Relaxed structures from a DFT study of SiI4 adsorbed on Si-terminated TaSi2(10-12)

They can include metastable forms and reference structures, such as a clean host or a free molecule. Learned potentials proposed many of the starting structures, and made any amorphous part.

A slab (I4Si61Ta27), relaxed in rev-vdW-DF2 with the first 45 atoms held:
92
Lattice="14.3049 0 0 -4.6427 10.6756 0 0 0 27.5" pbc="T T F"
Si 10.787 1.638 6
Si 6.519 2.264 6.038
Si -0.298 5.197 6
Si 9.74 5.822 6.038
Si 2.923 8.755 6
Si -1.344 9.381 6.038
Si 13.721 0.529 6.488
Si 2.636 4.087 6.488
Si 5.857 7.646 6.488
Ta 8.317 0.564 6.88
Si 4.068 1.101 6.86
Ta 11.538 4.123 6.88
Si 7.289 4.66 6.86
Ta 0.454 7.681 6.88
Si 10.509 8.218 6.86
Ta 0.257 3.004 7.31
Ta 3.478 6.563 7.31
Ta 6.698 10.121 7.31
Ta 1.67 0.107 7.74
Ta 4.891 3.665 7.74
Ta 8.112 7.224 7.74
Si 9.069 3.049 7.759
Si -2.015 6.607 7.759
Si 1.205 10.166 7.759
Si 12.182 1.921 8.132
Si 1.098 5.48 8.132
Si 4.319 9.038 8.132
Si 6.761 2.045 8.581
Si 2.493 2.671 8.62
Si 9.981 5.604 8.581
Si 5.714 6.229 8.62
Si -1.103 9.162 8.581
Si 8.935 9.788 8.62
Si 9.695 0.936 9.069
Si -1.389 4.494 9.069
Si 1.831 8.053 9.069
Si 0.042 1.508 9.442
Si 3.263 5.067 9.442
Si 6.483 8.625 9.442
Ta 4.291 0.971 9.461
Ta 7.512 4.53 9.461
Ta 10.733 8.088 9.461
Ta 10.536 3.411 9.891
Ta -0.548 6.97 9.891
Ta 2.672 10.528 9.891
Ta 11.942 0.518 10.295
Si 5.042 3.437 10.315
Ta 0.866 4.071 10.297
Si 8.264 6.994 10.315
Ta 4.086 7.629 10.302
Si -2.797 10.561 10.333
Si 8.178 2.326 10.694
Si 11.4 5.885 10.698
Si 0.307 9.444 10.711
Si 12.773 3.086 11.172
Si 1.69 6.638 11.177
Si 9.119 9.552 11.188
Si 4.918 10.201 11.169
Si 2.699 2.443 11.259
Si 5.924 6.013 11.261
Si 5.637 1.353 11.723
Si 8.87 4.915 11.714
Si -2.227 8.483 11.741
Ta 0.267 1.403 12.011
Ta 3.504 4.965 12.022
Ta 6.725 8.524 12.023
Si 10.405 1.92 12.201
Si -0.678 5.472 12.199
Si 2.562 9.021 12.186
Ta 6.547 3.784 12.392
Ta 9.76 7.343 12.395
Ta 3.311 0.229 12.473
Ta 7.922 0.915 12.833
Ta 11.135 4.465 12.839
Ta 0.05 8.021 12.849
Si 12.224 0.256 12.931
Si 1.123 3.793 12.944
Si 4.355 7.375 12.946
Si 4.161 2.701 13.235
Si 7.377 6.223 13.245
Si -3.88 9.799 13.208
Si 12.754 2.626 13.58
Si 8.874 3.311 13.618
Si 1.659 6.166 13.578
Si -2.212 6.831 13.609
Si 4.914 9.767 13.571
Si 1.08 10.391 13.588
I -1.581 10.129 15.536
I 2.031 3.317 16.549
I 13.459 0.481 16.601
Si 1.55 0.939 17.034
I 2.102 0.412 19.376

A slab (I4Si61Ta27), relaxed in rev-vdW-DF2 with the first 45 atoms held:
92
Lattice="14.3049 0 0 -4.6427 10.6756 0 0 0 27.5" pbc="T T F"
Si 10.787 1.638 6
Si 6.519 2.264 6.038
Si -0.298 5.197 6
Si 9.74 5.822 6.038
Si 2.923 8.755 6
Si -1.344 9.381 6.038
Si 13.721 0.529 6.488
Si 2.636 4.087 6.488
Si 5.857 7.646 6.488
Ta 8.317 0.564 6.88
Si 4.068 1.101 6.86
Ta 11.538 4.123 6.88
Si 7.289 4.66 6.86
Ta 0.454 7.681 6.88
Si 10.509 8.218 6.86
Ta 0.257 3.004 7.31
Ta 3.478 6.563 7.31
Ta 6.698 10.121 7.31
Ta 1.67 0.107 7.74
Ta 4.891 3.665 7.74
Ta 8.112 7.224 7.74
Si 9.069 3.049 7.759
Si -2.015 6.607 7.759
Si 1.205 10.166 7.759
Si 12.182 1.921 8.132
Si 1.098 5.48 8.132
Si 4.319 9.038 8.132
Si 6.761 2.045 8.581
Si 2.493 2.671 8.62
Si 9.981 5.604 8.581
Si 5.714 6.229 8.62
Si -1.103 9.162 8.581
Si 8.935 9.788 8.62
Si 9.695 0.936 9.069
Si -1.389 4.494 9.069
Si 1.831 8.053 9.069
Si 0.042 1.508 9.442
Si 3.263 5.067 9.442
Si 6.483 8.625 9.442
Ta 4.291 0.971 9.461
Ta 7.512 4.53 9.461
Ta 10.733 8.088 9.461
Ta 10.536 3.411 9.891
Ta -0.548 6.97 9.891
Ta 2.672 10.528 9.891
Ta 11.948 0.519 10.306
Si 5.046 3.446 10.312
Ta 0.865 4.075 10.306
Si 8.269 7.014 10.305
Ta 4.087 7.636 10.304
Si -2.817 10.56 10.309
Si 8.18 2.316 10.735
Si 11.401 5.887 10.692
Si 0.316 9.446 10.695
Si 2.711 2.464 11.249
Si 12.778 3.081 11.174
Si 1.701 6.647 11.172
Si 4.911 10.21 11.162
Si 5.928 6.026 11.252
Si 9.151 9.585 11.256
Si 5.681 1.369 11.709
Si 8.889 4.95 11.664
Si -2.213 8.482 11.717
Ta 0.293 1.411 12.027
Ta 3.514 4.97 12.024
Ta 6.741 8.528 12.012
Si 10.399 1.936 12.244
Si -0.681 5.48 12.202
Si 2.544 9.028 12.201
Ta 3.331 0.238 12.374
Ta 6.546 3.812 12.392
Ta 9.767 7.359 12.381
Ta 11.143 4.484 12.84
Ta 0.049 8.019 12.833
Si 12.213 0.27 12.947
Ta 7.942 0.906 12.946
Si 1.146 3.785 12.949
Si 4.361 7.358 12.947
Si 4.168 2.671 13.233
Si 7.375 6.239 13.236
Si -3.715 9.786 13.245
Si 4.966 9.716 13.539
Si 12.766 2.651 13.578
Si 8.864 3.448 13.587
Si 1.616 6.125 13.564
Si -2.221 6.872 13.618
Si 0.966 10.413 13.559
I 8.096 1.539 15.886
I 2.191 8.36 16.226
I 6.094 9.253 16.676
Si 3.778 10.014 17.208
I 3.55 10.507 19.615

A slab (I4Si61Ta27), relaxed in rev-vdW-DF2 with the first 45 atoms held:
92
Lattice="14.3049 0 0 -4.6427 10.6756 0 0 0 27.5" pbc="T T F"
Si 10.787 1.638 6
Si 6.519 2.264 6.038
Si -0.298 5.197 6
Si 9.74 5.822 6.038
Si 2.923 8.755 6
Si -1.344 9.381 6.038
Si 13.721 0.529 6.488
Si 2.636 4.087 6.488
Si 5.857 7.646 6.488
Ta 8.317 0.564 6.88
Si 4.068 1.101 6.86
Ta 11.538 4.123 6.88
Si 7.289 4.66 6.86
Ta 0.454 7.681 6.88
Si 10.509 8.218 6.86
Ta 0.257 3.004 7.31
Ta 3.478 6.563 7.31
Ta 6.698 10.121 7.31
Ta 1.67 0.107 7.74
Ta 4.891 3.665 7.74
Ta 8.112 7.224 7.74
Si 9.069 3.049 7.759
Si -2.015 6.607 7.759
Si 1.205 10.166 7.759
Si 12.182 1.921 8.132
Si 1.098 5.48 8.132
Si 4.319 9.038 8.132
Si 6.761 2.045 8.581
Si 2.493 2.671 8.62
Si 9.981 5.604 8.581
Si 5.714 6.229 8.62
Si -1.103 9.162 8.581
Si 8.935 9.788 8.62
Si 9.695 0.936 9.069
Si -1.389 4.494 9.069
Si 1.831 8.053 9.069
Si 0.042 1.508 9.442
Si 3.263 5.067 9.442
Si 6.483 8.625 9.442
Ta 4.291 0.971 9.461
Ta 7.512 4.53 9.461
Ta 10.733 8.088 9.461
Ta 10.536 3.411 9.891
Ta -0.548 6.97 9.891
Ta 2.672 10.528 9.891
Ta 11.948 0.514 10.3
Si 5.058 3.445 10.332
Ta 0.862 4.073 10.296
Si 8.267 7.001 10.317
Ta 4.089 7.631 10.296
Si -2.818 10.557 10.309
Si 8.174 2.327 10.7
Si 11.404 5.881 10.695
Si 0.316 9.444 10.696
Si 2.695 2.444 11.212
Si 12.781 3.084 11.17
Si 1.686 6.647 11.175
Si 4.906 10.205 11.173
Si 5.903 6.004 11.298
Si 9.144 9.576 11.26
Si 5.636 1.372 11.736
Si 8.866 4.893 11.738
Si -2.202 8.476 11.709
Ta 0.289 1.409 12.02
Ta 3.481 4.963 12.008
Ta 6.719 8.545 12.017
Si 10.422 1.908 12.189
Si -0.675 5.477 12.203
Si 2.531 9.041 12.2
Ta 3.323 0.226 12.38
Ta 9.793 7.346 12.38
Ta 6.537 3.781 12.463
Ta 7.911 0.909 12.837
Ta 11.141 4.468 12.841
Ta 0.054 8.03 12.842
Si 12.22 0.264 12.946
Si 1.143 3.814 12.941
Si 4.303 7.377 12.942
Si 4.027 2.669 13.238
Si 7.466 6.335 13.195
Si -3.696 9.785 13.237
Si 12.783 2.648 13.573
Si 8.931 3.244 13.617
Si 1.66 6.176 13.584
Si -2.201 6.869 13.618
Si 4.881 9.739 13.579
Si 1.012 10.42 13.621
I 6.206 4.751 15.307
I 2.13 4.038 16.626
I 4.818 1.028 17.142
Si 4.537 3.496 17.059
I 5.148 4.463 19.261

A slab (I4Si61Ta27), relaxed in rev-vdW-DF2 with the first 45 atoms held:
92
Lattice="14.3049 0 0 -4.6427 10.6756 0 0 0 27.5" pbc="T T F"
Si 10.787 1.638 6
Si 6.519 2.264 6.038
Si -0.298 5.197 6
Si 9.74 5.822 6.038
Si 2.923 8.755 6
Si -1.344 9.381 6.038
Si 13.721 0.529 6.488
Si 2.636 4.087 6.488
Si 5.857 7.646 6.488
Ta 8.317 0.564 6.88
Si 4.068 1.101 6.86
Ta 11.538 4.123 6.88
Si 7.289 4.66 6.86
Ta 0.454 7.681 6.88
Si 10.509 8.218 6.86
Ta 0.257 3.004 7.31
Ta 3.478 6.563 7.31
Ta 6.698 10.121 7.31
Ta 1.67 0.107 7.74
Ta 4.891 3.665 7.74
Ta 8.112 7.224 7.74
Si 9.069 3.049 7.759
Si -2.015 6.607 7.759
Si 1.205 10.166 7.759
Si 12.182 1.921 8.132
Si 1.098 5.48 8.132
Si 4.319 9.038 8.132
Si 6.761 2.045 8.581
Si 2.493 2.671 8.62
Si 9.981 5.604 8.581
Si 5.714 6.229 8.62
Si -1.103 9.162 8.581
Si 8.935 9.788 8.62
Si 9.695 0.936 9.069
Si -1.389 4.494 9.069
Si 1.831 8.053 9.069
Si 0.042 1.508 9.442
Si 3.263 5.067 9.442
Si 6.483 8.625 9.442
Ta 4.291 0.971 9.461
Ta 7.512 4.53 9.461
Ta 10.733 8.088 9.461
Ta 10.536 3.411 9.891
Ta -0.548 6.97 9.891
Ta 2.672 10.528 9.891
Ta 11.941 0.529 10.294
Si 5.029 3.441 10.31
Ta 0.872 4.061 10.309
Si 8.256 6.99 10.309
Ta 4.08 7.626 10.289
Si -2.798 10.576 10.332
Si 8.178 2.322 10.696
Si 11.361 5.891 10.723
Si 0.307 9.433 10.73
Si 4.922 10.18 11.149
Si 12.781 3.067 11.165
Si 5.915 6.011 11.233
Si 1.694 6.615 11.164
Si 9.119 9.568 11.187
Si 2.714 2.426 11.262
Si 5.625 1.357 11.722
Si -2.2 8.485 11.68
Si 8.889 4.922 11.757
Si -0.747 5.383 11.929
Ta 0.271 1.413 12.023
Ta 3.483 4.95 12.042
Ta 6.722 8.509 12.033
Si 10.399 1.904 12.203
Si 2.549 9.01 12.165
Ta 6.502 3.795 12.387
Ta 9.721 7.371 12.397
Ta 3.308 0.197 12.501
Ta 7.915 0.864 12.806
Si 12.194 0.268 12.91
Ta 11.196 4.412 12.885
Si 4.369 7.442 12.91
Ta 0.059 7.992 12.875
Si 1.165 3.851 12.975
Si 7.305 6.226 13.248
Si -3.845 9.813 13.199
Si 4.117 2.674 13.268
Si 8.755 3.197 13.543
Si -2.33 6.861 13.555
Si 5.005 9.849 13.573
Si 1.104 10.409 13.58
Si 12.847 2.53 13.739
Si 2.108 6.589 13.774
Si -0.474 5.465 14.299
I -1.372 9.405 15.173
I 10.009 4.171 15.578
I -0.861 1.99 16.152
I 2.762 6.169 16.194

A slab (I4Si61Ta27), relaxed in rev-vdW-DF2 with the first 45 atoms held:
92
Lattice="14.3049 0 0 -4.6427 10.6756 0 0 0 27.5" pbc="T T F"
Si 10.787 1.638 6
Si 6.519 2.264 6.038
Si -0.298 5.197 6
Si 9.74 5.822 6.038
Si 2.923 8.755 6
Si -1.344 9.381 6.038
Si 13.721 0.529 6.488
Si 2.636 4.087 6.488
Si 5.857 7.646 6.488
Ta 8.317 0.564 6.88
Si 4.068 1.101 6.86
Ta 11.538 4.123 6.88
Si 7.289 4.66 6.86
Ta 0.454 7.681 6.88
Si 10.509 8.218 6.86
Ta 0.257 3.004 7.31
Ta 3.478 6.563 7.31
Ta 6.698 10.121 7.31
Ta 1.67 0.107 7.74
Ta 4.891 3.665 7.74
Ta 8.112 7.224 7.74
Si 9.069 3.049 7.759
Si -2.015 6.607 7.759
Si 1.205 10.166 7.759
Si 12.182 1.921 8.132
Si 1.098 5.48 8.132
Si 4.319 9.038 8.132
Si 6.761 2.045 8.581
Si 2.493 2.671 8.62
Si 9.981 5.604 8.581
Si 5.714 6.229 8.62
Si -1.103 9.162 8.581
Si 8.935 9.788 8.62
Si 9.695 0.936 9.069
Si -1.389 4.494 9.069
Si 1.831 8.053 9.069
Si 0.042 1.508 9.442
Si 3.263 5.067 9.442
Si 6.483 8.625 9.442
Ta 4.291 0.971 9.461
Ta 7.512 4.53 9.461
Ta 10.733 8.088 9.461
Ta 10.536 3.411 9.891
Ta -0.548 6.97 9.891
Ta 2.672 10.528 9.891
Ta 11.949 0.517 10.302
Si 5.049 3.451 10.307
Ta 0.866 4.077 10.305
Si 8.261 7 10.305
Ta 4.083 7.634 10.297
Si -2.815 10.563 10.307
Si 8.18 2.327 10.692
Si 11.399 5.88 10.696
Si 0.318 9.444 10.726
Si 12.78 3.081 11.175
Si 1.69 6.647 11.161
Si 9.145 9.584 11.244
Si 4.916 10.196 11.166
Si 2.704 2.468 11.256
Si 5.927 6.023 11.256
Si 5.659 1.38 11.683
Si 8.866 4.922 11.718
Si -2.191 8.486 11.719
Ta 0.293 1.413 12.023
Ta 3.514 4.969 12.017
Ta 6.733 8.53 12.027
Si 10.405 1.917 12.206
Si -0.664 5.477 12.217
Si 2.546 9.039 12.226
Ta 3.326 0.25 12.379
Ta 6.546 3.796 12.384
Ta 9.753 7.359 12.367
Ta 7.913 0.916 12.832
Ta 11.129 4.449 12.834
Si 12.224 0.256 12.946
Si 4.363 7.387 12.928
Ta 0.071 8.035 12.929
Si 1.137 3.805 12.955
Si 4.163 2.67 13.237
Si 7.369 6.226 13.245
Si -3.72 9.798 13.228
Si 1.746 6.188 13.541
Si -2.301 6.803 13.543
Si 12.743 2.616 13.578
Si 8.86 3.306 13.616
Si 4.918 9.787 13.572
Si 1.002 10.508 13.592
I -0.635 8.007 15.802
I 3.379 7.649 16.613
I 6.257 0.533 17.401
Si 1.306 8.757 17.426
I 0.755 7.972 19.702
